Relaxed structures: Pa-3 PdSb2(111) on R-3m RbTmO2(0001)

2 cells of PdSb2(111) on 14 of RbTmO2(0001), with [10-1] along [5-1-40]; the film is strained by −2.0% and −2.0% in the plane and +2.2% along its normal. The learned potential PET-MAD placed the film on the substrate, for up to three pairs of terminations. DFT then relaxed up to 6 Å on each side of the interface, with the rest of the substrate held and the rest of the film rigid, and the same atoms of each slab alone.

The interface (84 O, 32 Pd, 42 Rb, 64 Sb and 42 Tm atoms), relaxed in r2SCAN+rVV10:
264
Lattice="-1.7016 -8.842 0 15.3147 -2.9473 0 0 0 50.4" pbc="T T F"
Rb 1.575 -8.917 6.881
Rb 8.382 -8.917 6.881
Rb -0.126 -5.969 6.881
Rb 6.68 -5.97 6.881
Rb 13.487 -5.97 6.881
Rb 4.979 -3.022 6.881
Rb 11.785 -3.022 6.881
O 10.146 -9.858 8.729
O 1.638 -6.911 8.729
O 8.445 -6.911 8.729
O -0.064 -3.964 8.729
O 6.743 -3.964 8.729
O 13.55 -3.964 8.729
O 5.041 -1.017 8.729
O 6.847 -9.797 8.834
O 13.653 -9.797 8.834
O 5.145 -6.85 8.834
O 11.952 -6.85 8.834
O 3.443 -3.903 8.834
O 10.25 -3.903 8.834
O 1.742 -0.955 8.834
Tm 11.916 -10.801 9.84
Tm 3.408 -7.854 9.84
Tm 10.215 -7.854 9.84
Tm 1.707 -4.907 9.84
Tm 8.513 -4.907 9.84
Tm 0.005 -1.96 9.84
Tm 6.812 -1.96 9.84
Tm -0.013 -7.865 9.988
Tm 6.793 -7.865 9.988
Tm 13.6 -7.865 9.988
Tm 5.092 -4.917 9.988
Tm 11.898 -4.917 9.988
Tm 3.39 -1.97 9.988
Tm 10.197 -1.97 9.988
O 5.067 -8.861 11.079
O 11.873 -8.861 11.079
O 1.724 -8.825 11.132
O 8.53 -8.825 11.132
O 0.022 -5.878 11.132
O 3.365 -5.914 11.079
O 6.829 -5.878 11.132
O 10.172 -5.914 11.079
O 13.635 -5.878 11.132
O 1.664 -2.966 11.079
O 8.47 -2.966 11.079
O 15.277 -2.966 11.079
O 5.127 -2.93 11.132
O 11.934 -2.93 11.132
Rb 6.807 -9.824 13.184
Rb 10.21 -9.824 13.184
Rb 13.613 -9.824 13.184
Rb 1.702 -6.877 13.184
Rb 5.105 -6.877 13.184
Rb 8.508 -6.877 13.184
Rb 11.912 -6.877 13.184
Rb 0 -3.93 13.184
Rb 3.403 -3.93 13.184
Rb 6.807 -3.93 13.184
Rb 10.21 -3.93 13.184
Rb 13.613 -3.93 13.184
Rb 1.702 -0.982 13.184
Rb 5.105 -0.982 13.184
O 11.912 -10.807 15.291
O 0 -7.859 15.291
O 3.403 -7.86 15.291
O 6.807 -7.859 15.291
O 10.21 -7.859 15.291
O 13.613 -7.86 15.291
O 1.702 -4.912 15.291
O 5.105 -4.912 15.291
O 8.508 -4.912 15.291
O 11.912 -4.912 15.291
O 0 -1.965 15.291
O 3.403 -1.965 15.291
O 6.807 -1.965 15.291
O 10.21 -1.965 15.291
Tm 1.702 -8.842 16.414
Tm 5.105 -8.842 16.414
Tm 8.508 -8.842 16.414
Tm 11.912 -8.842 16.414
Tm 0 -5.895 16.414
Tm 3.403 -5.895 16.414
Tm 6.807 -5.895 16.414
Tm 10.21 -5.895 16.414
Tm 13.613 -5.895 16.414
Tm 1.702 -2.947 16.414
Tm 5.105 -2.947 16.414
Tm 8.508 -2.947 16.414
Tm 11.912 -2.947 16.414
Tm 0 0 16.414
O 6.807 -9.824 17.537
O 10.21 -9.824 17.537
O 13.613 -9.824 17.537
O 1.702 -6.877 17.537
O 5.105 -6.877 17.537
O 8.508 -6.877 17.537
O 11.912 -6.877 17.537
O 0 -3.93 17.537
O 3.403 -3.93 17.537
O 6.807 -3.93 17.537
O 10.21 -3.93 17.537
O 13.613 -3.93 17.537
O 1.702 -0.982 17.537
O 5.105 -0.982 17.537
Rb 11.912 -10.807 19.644
Rb 0 -7.859 19.644
Rb 3.403 -7.86 19.644
Rb 6.807 -7.859 19.644
Rb 10.21 -7.859 19.644
Rb 13.613 -7.86 19.644
Rb 1.702 -4.912 19.644
Rb 5.105 -4.912 19.644
Rb 8.508 -4.912 19.644
Rb 11.912 -4.912 19.644
Rb 0 -1.965 19.644
Rb 3.403 -1.965 19.644
Rb 6.807 -1.965 19.644
Rb 10.21 -1.965 19.644
O 1.68 -8.861 21.703
O 8.481 -8.855 21.705
O -0.025 -5.909 21.699
O 6.783 -5.908 21.714
O 13.585 -5.913 21.71
O 5.083 -2.962 21.711
O 11.888 -2.963 21.7
O 8.526 -2.933 21.748
O -1.671 -8.828 21.755
O 5.131 -8.828 21.752
O 11.936 -8.824 21.761
O 3.437 -5.872 21.75
O 10.237 -5.89 21.76
O 1.734 -2.931 21.758
Tm 3.411 -9.824 22.818
Tm 10.212 -9.819 22.815
Tm 1.711 -6.874 22.796
Tm 8.514 -6.88 22.828
Tm 0.005 -3.925 22.814
Tm 6.811 -3.927 22.827
Tm 13.62 -3.93 22.813
Tm 6.784 -9.836 22.922
Tm 13.599 -9.835 22.933
Tm 5.097 -6.88 22.95
Tm 3.392 -3.937 22.939
Tm 10.195 -3.943 22.925
Tm 11.896 -6.889 22.961
Tm 1.693 -0.99 22.954
O 11.865 -10.835 23.889
O 3.36 -7.879 23.882
O 10.149 -7.899 23.917
O 1.66 -4.942 23.887
O 8.467 -4.936 23.895
O -0.046 -1.993 23.894
O 6.755 -1.992 23.913
O 8.548 -10.786 23.966
O 0.066 -7.83 23.98
O 6.852 -7.831 23.991
O 13.672 -7.832 23.991
O 5.161 -4.882 24.003
O 11.964 -4.879 23.988
O 3.463 -1.931 24.002
Rb 0.11 -5.871 25.846
Rb 11.973 -2.87 25.849
Rb 8.43 -8.895 25.912
Rb 1.911 -8.725 25.906
Rb 6.99 -5.811 25.936
Rb 13.752 -5.811 25.939
Rb 5.133 -2.936 25.933
Sb 4.454 -6.385 29.115
Sb 7.739 -2.104 29.108
Sb 9.168 -7.205 29.174
Sb -0.797 -5.009 29.218
Sb 13.053 -3.496 29.218
Sb 2.322 -1.388 29.161
Sb 9.608 -9.957 30.139
Sb 13.378 -10.514 30.246
Sb 11.947 -6.964 30.225
Sb 6.551 -4.621 30.197
Sb 2.799 -4.086 30.18
Sb 5.162 -1.095 30.162
Sb 6.546 -8.168 30.659
Sb -0.26 -2.273 30.758
Pd 4.015 -7.637 31.494
Pd 8.266 -6.237 31.526
Pd 0.538 -4.751 31.532
Pd 9.04 -1.793 31.478
Pd 1.48 -0.35 31.535
Pd 12.509 -4.693 31.562
Pd 11.625 -9.155 31.711
Pd 4.835 -3.263 31.698
Sb 1.451 -7.195 31.97
Sb 9.938 -4.234 31.968
Sb 9.923 -7.656 33.048
Sb 4.39 -5.493 33.04
Sb 6.994 -2.534 33.037
Sb 3.143 -1.767 33.047
Sb 13.789 -8.436 33.052
Sb 12.895 -2.536 33.055
Sb 8.167 -9.673 33.875
Sb 4.43 -8.844 33.876
Sb 7.009 -6.006 33.896
Sb 12.935 -5.908 33.905
Sb 1.378 -3.771 33.898
Sb 0.206 -0.113 33.899
Sb 1.435 -7.191 34.876
Sb 9.943 -4.244 34.876
Pd 6.537 -8.173 35.363
Pd -1.117 -6.699 35.367
Pd 10.794 -6.701 35.367
Pd 3.135 -5.225 35.367
Pd 7.391 -3.752 35.367
Pd -0.269 -2.278 35.363
Pd 11.643 -2.277 35.367
Pd 3.987 -0.806 35.367
Sb 11.646 -9.157 35.865
Sb 4.839 -3.262 35.865
Sb 8.674 -7.475 36.815
Sb 4.859 -6.679 36.815
Sb -0.728 -4.47 36.815
Sb 13.368 -3.732 36.815
Sb 1.867 -1.58 36.815
Sb 7.78 -1.522 36.815
Sb 3.112 -8.685 37.748
Sb -0.702 -7.897 37.748
Sb 11.62 -5.738 37.748
Sb 1.887 -4.992 37.748
Sb 7.807 -4.949 37.748
Sb 10.395 -2.045 37.748
Sb 11.646 -9.155 38.706
Sb 4.84 -3.261 38.706
Pd 1.433 -7.192 39.147
Pd 9.941 -4.245 39.147
Pd 9.081 -8.653 39.198
Pd 13.363 -7.185 39.196
Pd 5.683 -5.735 39.196
Pd 2.275 -2.758 39.198
Pd 14.191 -2.788 39.196
Pd 6.557 -1.291 39.196
Sb 6.54 -8.174 39.882
Sb -0.267 -2.279 39.882
Sb 1.114 -9.381 40.641
Sb 3.49 -6.372 40.637
Sb 9.622 -6.434 40.641
Sb -0.307 -5.825 40.638
Sb 11.998 -3.425 40.637
Sb 8.202 -2.877 40.638
Sb 13.224 -10.769 41.65
Sb 6.417 -4.875 41.65
Sb 9.464 -9.722 41.654
Sb 12.242 -6.981 41.65
Sb 2.658 -3.827 41.654
Sb 5.435 -1.086 41.65
Sb 6.535 -8.178 42.773
Sb -0.272 -2.283 42.773
Pd 11.649 -9.158 42.876
Pd -0.209 -9.125 42.853
Pd 3.92 -7.644 42.853
Pd 8.299 -6.178 42.853
Pd 0.581 -4.812 42.85
Pd 12.428 -4.697 42.853
Pd 4.842 -3.264 42.876
Pd 9.089 -1.865 42.85
Sb 1.43 -7.196 43.509
Sb 9.938 -4.249 43.509

The strained slab of Pa-3 PdSb2(111) alone (32 Pd and 64 Sb atoms), relaxed in r2SCAN+rVV10:
96
Lattice="-1.7016 -8.842 0 15.3147 -2.9473 0 0 0 28" pbc="T T F"
Sb 9.152 -7.271 6.834
Sb 4.449 -6.362 6.827
Sb -0.803 -5.053 6.824
Sb 12.96 -3.417 6.827
Sb 7.705 -2.107 6.824
Sb 2.35 -1.375 6.834
Sb 13.365 -10.529 7.905
Sb 9.594 -9.973 7.874
Sb 11.957 -6.982 7.88
Sb 6.558 -4.634 7.905
Sb 2.787 -4.077 7.874
Sb 5.153 -1.087 7.881
Sb 6.537 -8.178 8.374
Sb -0.27 -2.283 8.374
Pd 4.004 -7.634 9.192
Pd 8.275 -6.258 9.204
Pd 0.52 -4.757 9.182
Pd 12.511 -4.687 9.193
Pd 9.028 -1.811 9.182
Pd 1.469 -0.363 9.204
Pd 11.634 -9.161 9.398
Pd 4.827 -3.266 9.398
Sb 1.435 -7.201 9.642
Sb 9.943 -4.254 9.642
Sb 13.794 -8.44 10.721
Sb 9.935 -7.661 10.722
Sb 4.379 -5.499 10.726
Sb 12.886 -2.552 10.725
Sb 6.988 -2.544 10.721
Sb 3.128 -1.766 10.722
Sb 8.171 -9.672 11.564
Sb 4.425 -8.853 11.563
Sb 7.003 -6.014 11.573
Sb 12.933 -5.907 11.563
Sb 1.365 -3.777 11.565
Sb 0.196 -0.119 11.572
Sb 1.43 -7.197 12.558
Sb 9.938 -4.25 12.558
Pd 6.532 -8.179 13.045
Pd -1.122 -6.705 13.05
Pd 10.789 -6.707 13.049
Pd 3.13 -5.23 13.049
Pd 7.386 -3.757 13.05
Pd -0.274 -2.284 13.045
Pd 11.638 -2.283 13.049
Pd 3.982 -0.812 13.049
Sb 11.641 -9.162 13.547
Sb 4.834 -3.268 13.547
Sb 8.669 -7.48 14.497
Sb 4.854 -6.685 14.497
Sb -0.733 -4.475 14.497
Sb 13.363 -3.737 14.497
Sb 1.862 -1.586 14.497
Sb 7.775 -1.528 14.497
Sb 3.107 -8.691 15.43
Sb -0.707 -7.902 15.43
Sb 11.615 -5.744 15.43
Sb 1.882 -4.998 15.43
Sb 7.801 -4.955 15.43
Sb 10.39 -2.05 15.43
Sb 11.641 -9.161 16.388
Sb 4.835 -3.266 16.388
Pd 1.428 -7.198 16.829
Pd 9.937 -4.251 16.829
Pd 9.076 -8.659 16.88
Pd 13.358 -7.191 16.878
Pd 5.678 -5.741 16.878
Pd 2.27 -2.764 16.88
Pd 14.186 -2.794 16.878
Pd 6.552 -1.296 16.878
Sb 6.535 -8.18 17.565
Sb -0.272 -2.285 17.565
Sb 3.485 -6.378 18.319
Sb 9.617 -6.439 18.323
Sb -0.312 -5.83 18.32
Sb 11.993 -3.43 18.319
Sb 8.197 -2.883 18.32
Sb 2.81 -0.545 18.323
Sb 13.219 -10.775 19.332
Sb 9.459 -9.727 19.337
Sb 12.237 -6.987 19.332
Sb 6.412 -4.88 19.332
Sb 2.652 -3.833 19.337
Sb 5.43 -1.092 19.332
Sb 6.53 -8.184 20.455
Pd 3.915 -7.65 20.535
Pd 8.294 -6.183 20.536
Pd 0.576 -4.818 20.532
Pd 12.423 -4.703 20.535
Sb -0.277 -2.289 20.455
Pd 9.084 -1.871 20.532
Pd 1.488 -0.289 20.536
Pd 11.644 -9.164 20.558
Pd 4.837 -3.269 20.558
Sb 1.425 -7.202 21.191
Sb 9.933 -4.254 21.191

The interface (84 O, 32 Pd, 42 Rb, 64 Sb and 42 Tm atoms), relaxed in r2SCAN+rVV10:
264
Lattice="-1.7016 -8.842 0 15.3147 -2.9473 0 0 0 50.4" pbc="T T F"
Rb 1.575 -8.917 7.141
Rb 8.382 -8.917 7.141
Rb -0.126 -5.969 7.141
Rb 6.68 -5.97 7.141
Rb 13.487 -5.97 7.141
Rb 4.979 -3.022 7.141
Rb 11.785 -3.022 7.141
O 10.146 -9.858 8.989
O 1.638 -6.911 8.989
O 8.445 -6.911 8.989
O -0.064 -3.964 8.989
O 6.743 -3.964 8.989
O 13.55 -3.964 8.989
O 5.041 -1.017 8.989
O 6.847 -9.797 9.094
O 13.653 -9.797 9.094
O 5.145 -6.85 9.094
O 11.952 -6.85 9.094
O 3.443 -3.903 9.094
O 10.25 -3.903 9.094
O 1.742 -0.955 9.094
Tm 11.916 -10.801 10.101
Tm 3.408 -7.854 10.101
Tm 10.215 -7.854 10.101
Tm 1.707 -4.907 10.101
Tm 8.513 -4.907 10.101
Tm 0.005 -1.96 10.101
Tm 6.812 -1.96 10.101
Tm -0.013 -7.865 10.249
Tm 6.793 -7.865 10.249
Tm 13.6 -7.865 10.249
Tm 5.092 -4.917 10.249
Tm 11.898 -4.917 10.249
Tm 3.39 -1.97 10.249
Tm 10.197 -1.97 10.249
O 5.067 -8.861 11.34
O 11.873 -8.861 11.34
O 3.365 -5.914 11.34
O 10.172 -5.914 11.34
O 1.664 -2.966 11.34
O 8.47 -2.966 11.34
O 15.277 -2.966 11.34
O 1.724 -8.825 11.393
O 8.53 -8.825 11.393
O 0.022 -5.878 11.393
O 6.829 -5.878 11.393
O 13.635 -5.878 11.393
O 5.127 -2.93 11.393
O 11.934 -2.93 11.393
Rb 6.807 -9.824 13.444
Rb 10.21 -9.824 13.444
Rb 13.613 -9.824 13.444
Rb 1.702 -6.877 13.444
Rb 5.105 -6.877 13.444
Rb 8.508 -6.877 13.444
Rb 11.912 -6.877 13.444
Rb 0 -3.93 13.444
Rb 3.403 -3.93 13.444
Rb 6.807 -3.93 13.444
Rb 10.21 -3.93 13.444
Rb 13.613 -3.93 13.444
Rb 1.702 -0.982 13.444
Rb 5.105 -0.982 13.444
O 11.912 -10.807 15.551
O 0 -7.859 15.551
O 3.403 -7.86 15.551
O 6.807 -7.859 15.551
O 10.21 -7.859 15.551
O 13.613 -7.86 15.551
O 1.702 -4.912 15.551
O 5.105 -4.912 15.551
O 8.508 -4.912 15.551
O 11.912 -4.912 15.551
O 0 -1.965 15.551
O 3.403 -1.965 15.551
O 6.807 -1.965 15.551
O 10.21 -1.965 15.551
Tm 1.702 -8.842 16.675
Tm 5.105 -8.842 16.675
Tm 8.508 -8.842 16.675
Tm 11.912 -8.842 16.675
Tm 0 -5.895 16.675
Tm 3.403 -5.895 16.675
Tm 6.807 -5.895 16.675
Tm 10.21 -5.895 16.675
Tm 13.613 -5.895 16.675
Tm 1.702 -2.947 16.675
Tm 5.105 -2.947 16.675
Tm 8.508 -2.947 16.675
Tm 11.912 -2.947 16.675
Tm 0 0 16.675
O 6.807 -9.824 17.798
O 10.21 -9.824 17.798
O 13.613 -9.824 17.798
O 1.702 -6.877 17.798
O 5.105 -6.877 17.798
O 8.508 -6.877 17.798
O 11.912 -6.877 17.798
O 0 -3.93 17.798
O 3.403 -3.93 17.798
O 6.807 -3.93 17.798
O 10.21 -3.93 17.798
O 13.613 -3.93 17.798
O 1.702 -0.982 17.798
O 5.105 -0.982 17.798
Rb 11.912 -10.807 19.905
Rb 0 -7.859 19.905
Rb 3.403 -7.86 19.905
Rb 6.807 -7.859 19.905
Rb 10.21 -7.859 19.905
Rb 13.613 -7.86 19.905
Rb 1.702 -4.912 19.905
Rb 5.105 -4.912 19.905
Rb 8.508 -4.912 19.905
Rb 11.912 -4.912 19.905
Rb 0 -1.965 19.905
Rb 3.403 -1.965 19.905
Rb 6.807 -1.965 19.905
Rb 10.21 -1.965 19.905
O 1.669 -8.855 21.973
O 8.482 -8.861 21.96
O -1.672 -8.823 22.031
O 5.13 -8.834 22
O 11.943 -8.825 22.021
O -0.029 -5.904 21.975
O 3.419 -5.871 21.998
O 6.783 -5.906 21.951
O 10.242 -5.884 22.016
O 13.588 -5.911 21.976
O 5.075 -2.956 21.958
O 11.889 -2.966 21.962
O 1.719 -2.925 22.027
O 8.531 -2.931 22.009
Tm 3.405 -9.824 23.071
Tm 10.215 -9.824 23.066
Tm 1.701 -6.868 23.073
Tm 8.514 -6.876 23.069
Tm 0.001 -3.923 23.094
Tm 6.808 -3.921 23.066
Tm 13.619 -3.928 23.078
Tm 6.785 -9.838 23.187
Tm 13.602 -9.83 23.214
Tm 5.091 -6.883 23.167
Tm 11.896 -6.888 23.209
Tm 3.38 -3.933 23.186
Tm 10.196 -3.941 23.204
Tm 1.688 -0.983 23.238
O 3.373 -7.873 24.131
O 8.453 -4.94 24.14
O 8.563 -10.788 24.237
O 11.861 -10.832 24.16
O 10.156 -7.894 24.154
O 6.849 -7.831 24.225
O 1.659 -4.94 24.169
O 5.142 -4.883 24.221
O -0.058 -1.991 24.174
O 6.749 -1.994 24.162
O 0.066 -7.818 24.268
O 13.664 -7.828 24.268
O 11.963 -4.875 24.259
O 3.461 -1.927 24.254
Rb 8.549 -8.862 26.115
Rb 6.843 -5.824 26.09
Rb 1.967 -8.685 26.176
Rb 0.088 -5.838 26.2
Rb 13.669 -5.843 26.187
Rb 5.085 -2.948 26.162
Rb 12.082 -2.856 26.164
Sb 1.373 -1.214 28.802
Sb 8.271 -6.959 29.105
Pd -1.113 -7.654 29.505
Pd 3.145 -6.07 29.485
Pd -0.269 -3.103 29.53
Pd 11.583 -3.101 29.522
Pd 3.868 -1.654 29.527
Pd 6.512 -8.857 29.57
Sb 13.349 -8.093 29.633
Pd 10.748 -7.589 29.588
Pd 7.451 -4.536 29.615
Sb 6.512 -2.059 29.622
Sb 11.974 -11.086 30.731
Sb 8.066 -10.579 30.721
Sb 2.792 -8.288 30.732
Sb 11.373 -5.354 30.732
Sb 5.188 -5.127 30.722
Sb 1.34 -4.723 30.729
Sb 0.182 -7.834 31.748
Sb 14.621 -4.728 31.743
Sb 9.786 -8.585 31.788
Sb 6.078 -7.604 31.801
Sb 8.784 -4.895 31.809
Sb 2.989 -2.655 31.763
Sb 13.331 -8.021 32.524
Sb 6.51 -2.096 32.52
Pd 11.613 -9.968 33.185
Pd 3.952 -8.503 33.187
Pd 0.546 -5.565 33.184
Pd 12.483 -5.571 33.183
Pd 4.806 -4.055 33.18
Pd 9.047 -2.604 33.19
Pd 1.398 -1.136 33.242
Pd 8.212 -7.033 33.26
Sb 3.108 -6.038 33.702
Sb 11.616 -3.105 33.702
Sb 13.291 -11.484 34.656
Sb 1.814 -9.214 34.656
Sb 7.822 -9.236 34.656
Sb 10.322 -6.266 34.656
Sb 6.485 -5.59 34.656
Sb 1.016 -3.341 34.656
Sb 5.2 -8.751 35.589
Sb 11.2 -8.778 35.589
Sb -0.281 -6.514 35.589
Sb 13.708 -5.803 35.589
Sb 8.227 -3.567 35.589
Sb 4.393 -2.883 35.589
Sb 3.102 -6.048 36.547
Sb 11.61 -3.101 36.547
Pd 9.06 -9.486 37.038
Pd 1.4 -8.014 37.038
Pd 13.314 -8.014 37.035
Pd 5.655 -6.538 37.039
Pd 9.908 -5.067 37.038
Pd 2.253 -3.591 37.038
Pd 14.163 -3.591 37.039
Pd 6.508 -2.119 37.035
Sb 8.206 -7.031 37.536
Sb 1.399 -1.136 37.536
Sb 6.886 -10.165 38.501
Sb 12.971 -10.212 38.503
Sb 3.07 -9.566 38.5
Sb 11.578 -6.619 38.5
Sb 0.08 -4.271 38.501
Sb 6.165 -4.317 38.503
Sb 10.341 -9.696 39.365
Sb 4.837 -7.546 39.365
Sb 0.941 -6.808 39.366
Sb 13.346 -4.599 39.365
Sb 9.449 -3.861 39.366
Sb 3.535 -3.801 39.365
Sb 8.204 -7.033 40.422
Sb 1.398 -1.139 40.422
Pd 3.105 -6.051 40.661
Pd 11.613 -3.104 40.661
Pd 6.455 -8.982 40.904
Pd 10.765 -7.58 40.904
Pd -1.109 -7.489 40.911
Pd 7.399 -4.542 40.911
Pd -0.352 -3.088 40.904
Pd 3.958 -1.685 40.904
Sb 13.305 -8.014 41.749
Sb 6.499 -2.119 41.749
Sb 12.01 -11.311 42.197
Sb 8.301 -10.458 42.191
Sb 2.613 -8.191 42.188
Sb 5.203 -5.416 42.197
Sb 11.121 -5.244 42.188
Sb 1.494 -4.563 42.191
Sb 10.654 -8.956 43.267
Sb 5.323 -8.224 43.274
Sb 0.138 -6.908 43.273
Sb 13.831 -5.277 43.274
Sb 8.646 -3.96 43.273
Sb 3.847 -3.061 43.267

The strained slab of Pa-3 PdSb2(111) alone (32 Pd and 64 Sb atoms), relaxed in r2SCAN+rVV10:
96
Lattice="-1.7016 -8.842 0 15.3147 -2.9473 0 0 0 28" pbc="T T F"
Sb 8.209 -7.039 6.809
Sb 1.402 -1.145 6.809
Pd 3.105 -6.068 7.4
Pd 11.612 -3.12 7.4
Pd 6.534 -8.949 7.454
Pd -1.117 -7.59 7.462
Pd 10.7 -7.558 7.461
Pd 7.392 -4.642 7.463
Pd -0.273 -3.056 7.454
Pd 3.893 -1.664 7.461
Sb 13.324 -8.035 7.592
Sb 6.517 -2.14 7.591
Sb 8.109 -10.617 8.644
Sb 1.303 -4.723 8.644
Sb 11.965 -11.076 8.653
Sb 2.813 -8.293 8.652
Sb 11.321 -5.345 8.652
Sb 5.159 -5.181 8.653
Sb 9.786 -8.569 9.666
Sb 0.205 -7.85 9.667
Sb 6.101 -7.662 9.665
Sb 8.714 -4.902 9.668
Sb 14.609 -4.715 9.665
Sb 2.98 -2.675 9.666
Sb 13.317 -8.018 10.458
Sb 6.511 -2.123 10.457
Pd 11.601 -9.97 11.096
Pd 3.96 -8.521 11.095
Pd 8.205 -7.043 11.149
Pd 0.537 -5.575 11.099
Pd 12.468 -5.574 11.095
Pd 4.795 -4.076 11.096
Pd 9.046 -2.628 11.099
Pd 1.398 -1.148 11.149
Sb 3.102 -6.059 11.617
Sb 11.61 -3.112 11.617
Sb 13.288 -11.497 12.566
Sb 1.81 -9.226 12.567
Sb 7.819 -9.249 12.566
Sb 10.318 -6.279 12.567
Sb 6.481 -5.602 12.566
Sb 1.012 -3.354 12.566
Sb 5.197 -8.763 13.499
Sb 11.196 -8.79 13.5
Sb -0.284 -6.527 13.499
Sb 13.705 -5.816 13.499
Sb 8.224 -3.579 13.499
Sb 4.39 -2.896 13.5
Sb 3.098 -6.061 14.458
Sb 11.606 -3.114 14.458
Pd 9.056 -9.499 14.949
Pd 1.397 -8.027 14.949
Pd 13.311 -8.026 14.945
Pd 5.651 -6.551 14.95
Pd 9.905 -5.08 14.949
Pd 2.249 -3.604 14.949
Pd 14.159 -3.604 14.95
Pd 6.504 -2.131 14.945
Sb 8.202 -7.043 15.447
Sb 1.396 -1.149 15.447
Sb 6.883 -10.178 16.412
Sb 12.968 -10.225 16.414
Sb 3.066 -9.579 16.41
Sb 11.574 -6.631 16.41
Sb 0.076 -4.283 16.412
Sb 6.161 -4.33 16.414
Sb 10.338 -9.709 17.275
Sb 4.834 -7.559 17.275
Sb 0.937 -6.821 17.277
Sb 13.342 -4.612 17.275
Sb 9.445 -3.873 17.277
Sb 3.531 -3.814 17.275
Sb 8.201 -7.046 18.333
Sb 1.394 -1.151 18.333
Pd 3.101 -6.064 18.571
Pd 11.609 -3.116 18.571
Pd 6.451 -8.995 18.814
Pd 10.761 -7.592 18.814
Pd -1.113 -7.502 18.822
Pd 7.395 -4.554 18.822
Pd -0.355 -3.1 18.814
Pd 3.954 -1.698 18.814
Sb 13.302 -8.027 19.659
Sb 6.495 -2.132 19.659
Sb 12.006 -11.323 20.108
Sb 8.297 -10.47 20.102
Sb 2.609 -8.204 20.099
Sb 5.2 -5.428 20.108
Sb 11.117 -5.256 20.099
Sb 1.491 -4.576 20.102
Sb 10.65 -8.969 21.178
Sb 5.319 -8.237 21.184
Sb 0.134 -6.92 21.183
Sb 13.827 -5.29 21.184
Sb 8.643 -3.973 21.183
Sb 3.844 -3.074 21.178
